Relaxed structures: Fm-3m Pt(111) on P4/mbm Nb3B2(110)

12 cells of Pt(111) on 3 of Nb3B2(110), with [01-1] along [1-10]; the film is strained by +4.9% and +2.4% in the plane and −4.3% along its normal. The learned potential PET-MAD placed the film on the substrate, for up to three pairs of terminations. DFT then relaxed up to 6 Å on each side of the interface, with the rest of the substrate held and the rest of the film rigid, and the same atoms of each slab alone.

The interface (B36Nb54Pt72), relaxed in r2SCAN+rVV10:
162
Lattice="0 8.761 0 -9.867 0 0 0 0 38.4" pbc="T T F"
B -9.864 2.192 6.774
B -6.575 2.192 6.774
B -3.286 2.192 6.774
Nb -8.219 0.683 7.4
Nb -4.93 0.683 7.4
Nb -1.641 0.683 7.4
Nb -8.221 3.697 7.399
Nb -4.932 3.697 7.399
Nb -1.643 3.697 7.399
B -9.866 5.697 7.616
B -6.577 5.697 7.616
B -3.288 5.697 7.616
B -9.866 7.45 7.617
B -6.577 7.45 7.617
B -3.288 7.45 7.617
B -6.578 2.19 8.474
B -3.289 2.19 8.474
B 0 2.19 8.474
Nb -8.221 6.57 9
Nb -4.932 6.57 9
Nb -1.643 6.57 9
Nb -9.866 0.019 9.618
Nb -6.577 0.019 9.618
Nb -3.288 0.019 9.618
Nb -9.866 4.362 9.618
Nb -6.577 4.362 9.618
Nb -3.288 4.362 9.618
Nb -8.222 2.191 10.258
Nb -4.933 2.191 10.258
Nb -1.644 2.191 10.258
B -6.578 6.571 10.918
B -3.289 6.571 10.918
B 0 6.571 10.918
B -6.578 1.265 11.828
B -3.289 1.265 11.828
B 0 1.265 11.828
B -6.578 3.115 11.828
B -3.289 3.115 11.828
B 0 3.115 11.828
Nb -8.223 5.006 11.828
Nb -4.934 5.006 11.828
Nb -1.645 5.006 11.828
Nb -8.223 8.136 11.828
Nb -4.934 8.136 11.828
Nb -1.645 8.136 11.828
B -6.578 6.571 12.753
B -3.289 6.571 12.753
B 0 6.571 12.753
Nb -8.223 2.19 13.393
Nb -4.934 2.19 13.393
Nb -1.645 2.19 13.393
Nb -6.575 4.394 14.017
Nb -3.288 4.394 14.017
Nb 0.001 4.395 14.014
Nb -9.865 8.748 14.015
Nb -6.577 8.747 14.016
Nb -3.287 8.748 14.015
Nb -8.217 6.573 14.66
Nb -4.93 6.569 14.671
Nb -1.645 6.571 14.664
B -9.865 2.192 15.254
B -6.575 2.19 15.254
B -3.286 2.191 15.254
Nb -8.222 0.615 16.188
Nb -4.929 0.615 16.182
Nb -1.638 0.619 16.187
Nb -8.218 3.768 16.182
Nb -4.928 3.763 16.191
Nb -1.641 3.768 16.189
B -9.863 5.647 16.251
B -6.565 5.638 16.277
B -3.291 5.637 16.282
B -9.864 7.506 16.259
B -6.566 7.502 16.275
B -3.288 7.495 16.27
B -9.863 2.195 17.087
B -6.583 2.191 17.077
B -3.277 2.188 17.081
Nb -8.219 6.574 17.753
Nb -4.924 6.568 17.826
Nb -1.635 6.571 17.766
Nb -3.266 0.016 18.449
Nb -9.861 4.37 18.436
Nb -6.581 0.003 18.484
Nb -0.006 0.022 18.474
Nb -6.564 4.368 18.491
Nb -3.288 4.357 18.496
Nb -8.215 2.198 18.829
Nb -4.94 2.156 18.773
Nb -1.641 2.206 18.846
Pt -9.833 6.596 20.161
Pt -3.149 6.579 20.18
Pt -6.739 6.586 20.253
Pt -8.254 4.333 20.549
Pt -4.886 8.573 20.54
Pt -8.23 0.032 20.598
Pt -1.688 0.04 20.625
Pt -1.523 4.436 20.616
Pt -4.963 4.642 20.627
Pt -6.434 2.166 20.934
Pt -3.423 2.476 20.875
Pt -9.854 2.115 20.97
Pt -0.314 6.269 22.838
Pt -5.269 6.365 22.777
Pt -2.801 7.638 22.835
Pt -2.902 4.887 22.907
Pt -7.68 7.664 22.919
Pt -0.252 0.26 22.962
Pt -5.32 0.561 23.007
Pt -5.256 3.383 23.022
Pt -7.696 4.9 23.025
Pt -2.61 1.63 23.105
Pt -7.946 1.946 23.079
Pt -0.413 3.562 23.057
Pt -3.562 3.338 25.129
Pt -3.653 6.309 25.127
Pt -6.075 7.729 25.132
Pt -1.189 7.732 25.141
Pt -8.53 0.391 25.179
Pt -3.646 0.395 25.183
Pt -6.1 1.947 25.184
Pt -1.047 1.898 25.18
Pt -8.556 3.45 25.19
Pt -6.039 4.872 25.16
Pt -1.213 4.901 25.173
Pt -8.591 6.319 25.17
Pt -6.892 0.464 27.309
Pt -1.958 0.464 27.309
Pt -9.359 1.924 27.309
Pt -4.425 1.924 27.309
Pt -6.892 3.384 27.309
Pt -1.958 3.384 27.309
Pt -9.359 4.844 27.309
Pt -4.425 4.844 27.309
Pt -6.892 6.304 27.309
Pt -1.958 6.304 27.309
Pt -9.359 7.765 27.309
Pt -4.425 7.765 27.309
Pt -5.229 0.466 29.459
Pt -0.296 0.466 29.459
Pt -7.696 1.926 29.459
Pt -2.763 1.926 29.459
Pt -5.229 3.387 29.459
Pt -0.296 3.387 29.459
Pt -7.696 4.847 29.459
Pt -2.763 4.847 29.459
Pt -5.229 6.307 29.459
Pt -0.296 6.307 29.459
Pt -7.696 7.767 29.459
Pt -2.763 7.767 29.459
Pt -8.499 0.469 31.644
Pt -3.566 0.469 31.644
Pt -6.033 1.929 31.644
Pt -1.099 1.929 31.644
Pt -8.499 3.389 31.644
Pt -3.566 3.389 31.644
Pt -6.033 4.85 31.644
Pt -1.099 4.85 31.644
Pt -8.499 6.31 31.644
Pt -3.566 6.31 31.644
Pt -6.033 7.77 31.644
Pt -1.099 7.77 31.644

The strained slab of Fm-3m Pt(111) alone (Pt72), relaxed in r2SCAN+rVV10:
72
Lattice="0 8.761 0 -9.867 0 0 0 0 24" pbc="T T F"
Pt -6.903 0.468 6.624
Pt -1.969 0.468 6.624
Pt -9.37 1.928 6.624
Pt -4.436 1.928 6.624
Pt -6.903 3.389 6.624
Pt -1.969 3.389 6.624
Pt -9.37 4.849 6.624
Pt -4.436 4.849 6.624
Pt -6.903 6.309 6.624
Pt -1.969 6.309 6.624
Pt -9.37 7.769 6.624
Pt -4.436 7.769 6.624
Pt -5.233 0.466 8.807
Pt -0.3 0.466 8.807
Pt -7.7 1.926 8.807
Pt -2.766 1.926 8.807
Pt -5.233 3.386 8.807
Pt -0.3 3.386 8.807
Pt -7.7 4.847 8.807
Pt -2.766 4.847 8.807
Pt -5.233 6.307 8.807
Pt -0.3 6.307 8.807
Pt -7.7 7.767 8.807
Pt -2.766 7.767 8.807
Pt -8.507 0.465 10.938
Pt -3.573 0.465 10.938
Pt -6.04 1.925 10.938
Pt -1.106 1.925 10.938
Pt -8.507 3.385 10.938
Pt -3.573 3.385 10.938
Pt -6.04 4.845 10.938
Pt -1.106 4.845 10.938
Pt -8.507 6.305 10.938
Pt -3.573 6.305 10.938
Pt -6.04 7.766 10.938
Pt -1.106 7.766 10.938
Pt -6.85 0.465 13.079
Pt -1.916 0.465 13.079
Pt -9.317 1.925 13.079
Pt -4.383 1.925 13.079
Pt -6.85 3.385 13.079
Pt -1.916 3.385 13.079
Pt -9.317 4.845 13.079
Pt -4.383 4.845 13.079
Pt -6.85 6.305 13.079
Pt -1.916 6.305 13.079
Pt -9.317 7.766 13.079
Pt -4.383 7.766 13.079
Pt -5.188 0.467 15.229
Pt -0.254 0.467 15.229
Pt -7.654 1.927 15.229
Pt -2.721 1.927 15.229
Pt -5.188 3.388 15.229
Pt -0.254 3.388 15.229
Pt -7.654 4.848 15.229
Pt -2.721 4.848 15.229
Pt -5.188 6.308 15.229
Pt -0.254 6.308 15.229
Pt -7.654 7.768 15.229
Pt -2.721 7.768 15.229
Pt -8.457 0.47 17.414
Pt -3.524 0.47 17.414
Pt -5.991 1.93 17.414
Pt -1.057 1.93 17.414
Pt -8.457 3.39 17.414
Pt -3.524 3.39 17.414
Pt -5.991 4.851 17.414
Pt -1.057 4.851 17.414
Pt -8.457 6.311 17.414
Pt -3.524 6.311 17.414
Pt -5.991 7.771 17.414
Pt -1.057 7.771 17.414

The interface (B36Nb54Pt72), relaxed in r2SCAN+rVV10:
162
Lattice="0 8.761 0 -9.867 0 0 0 0 38.4" pbc="T T F"
Nb -8.22 2.193 6.986
Nb -4.931 2.193 6.986
Nb -1.642 2.193 6.986
Nb -6.577 0.032 7.335
Nb -3.288 0.032 7.335
Nb 0 0.032 7.335
Nb -9.866 4.358 7.338
Nb -6.577 4.358 7.338
Nb -3.288 4.358 7.338
Nb -8.223 6.572 8.149
Nb -4.934 6.572 8.149
Nb -1.645 6.572 8.149
B -6.578 2.191 8.706
B -3.289 2.191 8.706
B 0 2.191 8.706
Nb -8.221 0.63 9.628
Nb -4.932 0.63 9.628
Nb -1.643 0.63 9.628
Nb -8.221 3.753 9.63
Nb -4.932 3.753 9.63
Nb -1.643 3.753 9.63
B -6.579 5.633 9.578
B -3.29 5.633 9.578
B -0.001 5.633 9.578
B -6.579 7.509 9.578
B -3.29 7.509 9.578
B -0.001 7.509 9.578
B -6.578 2.19 10.549
B -3.289 2.19 10.549
B 0 2.19 10.549
Nb -8.223 6.572 11.172
Nb -4.934 6.572 11.172
Nb -1.645 6.572 11.172
Nb -6.578 4.384 11.795
Nb -3.289 4.384 11.795
Nb 0 4.384 11.795
Nb -6.578 8.757 11.794
Nb -3.289 8.757 11.794
Nb 0 8.757 11.794
Nb -8.223 2.19 12.412
Nb -4.934 2.19 12.412
Nb -1.645 2.19 12.412
B -6.578 6.571 13.052
B -3.289 6.571 13.052
B 0 6.571 13.052
B -6.578 1.266 13.987
B -3.288 1.266 13.986
B 0 1.266 13.986
B -6.578 3.113 13.988
B -3.288 3.113 13.986
B 0 3.113 13.986
Nb -8.221 4.999 13.971
Nb -4.935 4.999 13.971
Nb -1.644 4.999 13.967
Nb -8.221 8.141 13.971
Nb -4.935 8.141 13.972
Nb -1.643 8.142 13.967
B -9.865 6.57 14.896
B -6.578 6.57 14.9
B -3.289 6.57 14.896
Nb -8.22 2.189 15.573
Nb -4.934 2.189 15.571
Nb -1.645 2.189 15.568
Nb -9.866 4.382 16.168
Nb -6.577 4.379 16.18
Nb -3.29 4.387 16.162
Nb -9.866 8.757 16.168
Nb -6.577 8.759 16.181
Nb -3.29 8.752 16.162
Nb -8.222 6.569 16.736
Nb -4.935 6.569 16.735
Nb -1.641 6.569 16.702
B -3.289 2.189 17.438
B -6.572 2.188 17.465
B -0.005 2.188 17.461
Nb -1.654 0.585 18.346
Nb -1.654 3.793 18.347
B -9.846 5.622 18.341
B -3.301 5.628 18.332
B -9.848 7.516 18.342
B -3.3 7.509 18.334
Nb -8.238 0.607 18.366
Nb -4.908 0.6 18.367
Nb -8.238 3.768 18.364
Nb -4.907 3.776 18.366
B -6.583 5.606 18.371
B -6.583 7.53 18.371
B -3.296 2.191 19.222
B -6.561 2.188 19.337
B -0.009 2.19 19.29
Pt -1.634 6.562 19.487
Pt -8.2 6.568 19.573
Pt -4.957 6.567 19.566
Pt -6.571 4.391 20.367
Pt -6.569 8.743 20.372
Pt -0.044 4.488 20.458
Pt -3.234 4.559 20.494
Pt -3.228 8.568 20.489
Pt -0.051 8.641 20.455
Pt -1.694 2.187 20.572
Pt -8.238 2.184 20.687
Pt -4.867 2.185 20.675
Pt -8.97 6.547 22.384
Pt -4.042 6.551 22.429
Pt -1.567 5.132 22.672
Pt -1.565 7.964 22.666
Pt -8.977 0.652 22.844
Pt -6.55 2.164 22.826
Pt -8.985 3.68 22.848
Pt -6.499 5.171 22.8
Pt -6.499 7.916 22.792
Pt -4.051 0.714 22.855
Pt -4.043 3.621 22.859
Pt -1.559 2.16 23.075
Pt -9.82 5.142 24.933
Pt -4.858 5.15 24.948
Pt -7.419 6.545 24.948
Pt -2.44 6.545 24.884
Pt -4.86 7.938 24.945
Pt -9.82 7.951 24.93
Pt -2.4 0.604 25.004
Pt -7.298 0.664 24.98
Pt -9.7 2.162 25.031
Pt -4.857 2.165 25.002
Pt -7.3 3.661 24.98
Pt -2.395 3.719 25.005
Pt -5.662 0.703 27.119
Pt -0.729 0.703 27.119
Pt -8.129 2.163 27.119
Pt -3.196 2.163 27.119
Pt -5.662 3.623 27.119
Pt -0.729 3.623 27.119
Pt -8.129 5.084 27.119
Pt -3.196 5.084 27.119
Pt -5.662 6.544 27.119
Pt -0.729 6.544 27.119
Pt -8.129 8.004 27.119
Pt -3.196 8.004 27.119
Pt -8.934 0.706 29.268
Pt -4 0.706 29.268
Pt -6.467 2.166 29.268
Pt -1.533 2.166 29.268
Pt -8.934 3.626 29.268
Pt -4 3.626 29.268
Pt -6.467 5.086 29.268
Pt -1.533 5.086 29.268
Pt -8.934 6.546 29.268
Pt -4 6.546 29.268
Pt -6.467 8.007 29.268
Pt -1.533 8.007 29.268
Pt -7.27 0.708 31.453
Pt -2.337 0.708 31.453
Pt -9.737 2.169 31.453
Pt -4.803 2.169 31.453
Pt -7.27 3.629 31.453
Pt -2.337 3.629 31.453
Pt -9.737 5.089 31.453
Pt -4.803 5.089 31.453
Pt -7.27 6.549 31.453
Pt -2.337 6.549 31.453
Pt -9.737 8.009 31.453
Pt -4.803 8.009 31.453

The interface (B36Nb54Pt72), relaxed in r2SCAN+rVV10:
162
Lattice="0 8.761 0 -9.867 0 0 0 0 38.4" pbc="T T F"
Nb -6.578 4.365 6.562
Nb -3.289 4.365 6.562
Nb 0 4.365 6.562
Nb -8.223 6.494 7.196
Nb -4.934 6.494 7.196
Nb -1.645 6.494 7.196
B -6.577 2.279 7.876
B -3.288 2.279 7.876
B 0.001 2.279 7.876
Nb -8.22 0.73 8.54
Nb -4.931 0.73 8.54
Nb -1.642 0.73 8.54
B -6.579 5.634 8.625
B -3.29 5.634 8.625
B -0.001 5.634 8.625
B -6.579 7.468 8.62
B -3.29 7.468 8.62
B -0.001 7.468 8.62
Nb -8.22 3.777 8.69
Nb -4.931 3.777 8.69
Nb -1.642 3.777 8.69
B -9.866 2.168 9.607
B -6.577 2.168 9.607
B -3.288 2.168 9.607
Nb -8.222 6.563 10.188
Nb -4.933 6.563 10.188
Nb -1.644 6.563 10.188
Nb -9.866 0.004 10.753
Nb -6.577 0.004 10.753
Nb -3.288 0.004 10.753
Nb -6.578 4.384 10.833
Nb -3.289 4.384 10.833
Nb 0 4.384 10.833
Nb -8.223 2.178 11.437
Nb -4.934 2.178 11.437
Nb -1.645 2.178 11.437
B -6.578 6.571 12.061
B -3.289 6.571 12.061
B 0 6.571 12.061
B -6.578 1.265 12.986
B -3.289 1.265 12.986
B 0 1.265 12.986
B -6.578 3.115 12.986
B -3.289 3.115 12.986
B 0 3.115 12.986
Nb -8.223 5.006 12.986
Nb -4.934 5.006 12.986
Nb -1.645 5.006 12.986
Nb -8.223 8.136 12.986
Nb -4.934 8.136 12.986
Nb -1.645 8.136 12.986
B -6.575 6.572 13.9
B -3.295 6.572 13.905
B -0.004 6.572 13.898
Nb -8.21 2.193 14.546
Nb -4.929 2.199 14.547
Nb -1.646 2.197 14.563
Nb -6.58 4.383 15.185
Nb -3.277 4.374 15.222
Nb -0.01 4.368 15.194
Nb -9.846 8.757 15.165
Nb -6.576 8.751 15.169
Nb -3.301 8.758 15.183
Nb -8.226 6.557 15.759
Nb -4.949 6.557 15.781
Nb -1.653 6.561 15.762
B -9.846 2.176 16.392
B -6.577 2.2 16.385
B -3.272 2.2 16.494
B -0.018 7.466 17.244
Nb -1.611 0.632 17.285
B -0.011 5.659 17.28
B -3.288 7.446 17.33
B -6.615 7.464 17.326
Nb -8.143 0.617 17.393
Nb -4.989 0.627 17.361
Nb -8.236 3.749 17.401
Nb -4.936 3.8 17.377
B -6.613 5.643 17.431
Nb -1.617 3.765 17.515
B -3.313 5.62 17.456
B -9.822 2.184 18.11
B -6.547 2.217 18.149
B -3.253 2.185 18.353
Nb -1.586 6.55 18.799
Nb -8.35 6.636 18.814
Nb -4.983 6.681 18.831
Pt -3.174 8.706 19.28
Pt -0.053 0.429 19.395
Nb -6.703 4.165 19.641
Pt -5.003 2.107 19.732
Nb -3.506 4.405 19.803
Nb -9.323 2.835 20.305
Pt -2.149 2.201 20.373
Pt -7.87 8.246 20.837
Pt -1.026 4.72 20.868
Pt -5.277 8.504 20.978
Pt -3.126 6.693 21.061
Pt -0.573 7.362 21.134
Pt -7.121 2.004 21.212
Pt -8.198 5.572 21.209
Pt -5.552 5.711 21.249
Pt -4.309 1.969 22.579
Pt -1.729 0.449 22.862
Pt -9.18 1.889 22.983
Pt -1.834 3.14 22.977
Pt -6.62 3.696 23.093
Pt -4.018 4.747 23.149
Pt -6.619 0.406 23.271
Pt -9.393 4.603 23.257
Pt -1.716 6.292 23.305
Pt -9.081 7.856 23.304
Pt -4.122 7.867 23.282
Pt -6.771 6.41 23.408
Pt -2.632 1.868 25.218
Pt -0.146 0.518 25.349
Pt -7.507 1.986 25.288
Pt -5.008 3.342 25.293
Pt -4.997 0.528 25.383
Pt -0.179 3.273 25.383
Pt -2.517 4.746 25.361
Pt -7.549 4.8 25.383
Pt -4.957 6.26 25.359
Pt -0.062 6.3 25.399
Pt -2.517 7.802 25.391
Pt -7.487 7.84 25.473
Pt -8.297 0.455 27.519
Pt -3.364 0.455 27.519
Pt -5.83 1.915 27.519
Pt -0.897 1.915 27.519
Pt -8.297 3.375 27.519
Pt -3.364 3.375 27.519
Pt -5.83 4.835 27.519
Pt -0.897 4.835 27.519
Pt -8.297 6.296 27.519
Pt -3.364 6.296 27.519
Pt -5.83 7.756 27.519
Pt -0.897 7.756 27.519
Pt -6.635 0.458 29.669
Pt -1.701 0.458 29.669
Pt -9.101 1.918 29.669
Pt -4.168 1.918 29.669
Pt -6.635 3.378 29.669
Pt -1.701 3.378 29.669
Pt -9.101 4.838 29.669
Pt -4.168 4.838 29.669
Pt -6.635 6.298 29.669
Pt -1.701 6.298 29.669
Pt -9.101 7.758 29.669
Pt -4.168 7.758 29.669
Pt -4.971 0.46 31.854
Pt -0.038 0.46 31.854
Pt -7.438 1.92 31.854
Pt -2.504 1.92 31.854
Pt -4.971 3.381 31.854
Pt -0.038 3.381 31.854
Pt -7.438 4.841 31.854
Pt -2.504 4.841 31.854
Pt -4.971 6.301 31.854
Pt -0.038 6.301 31.854
Pt -7.438 7.761 31.854
Pt -2.504 7.761 31.854
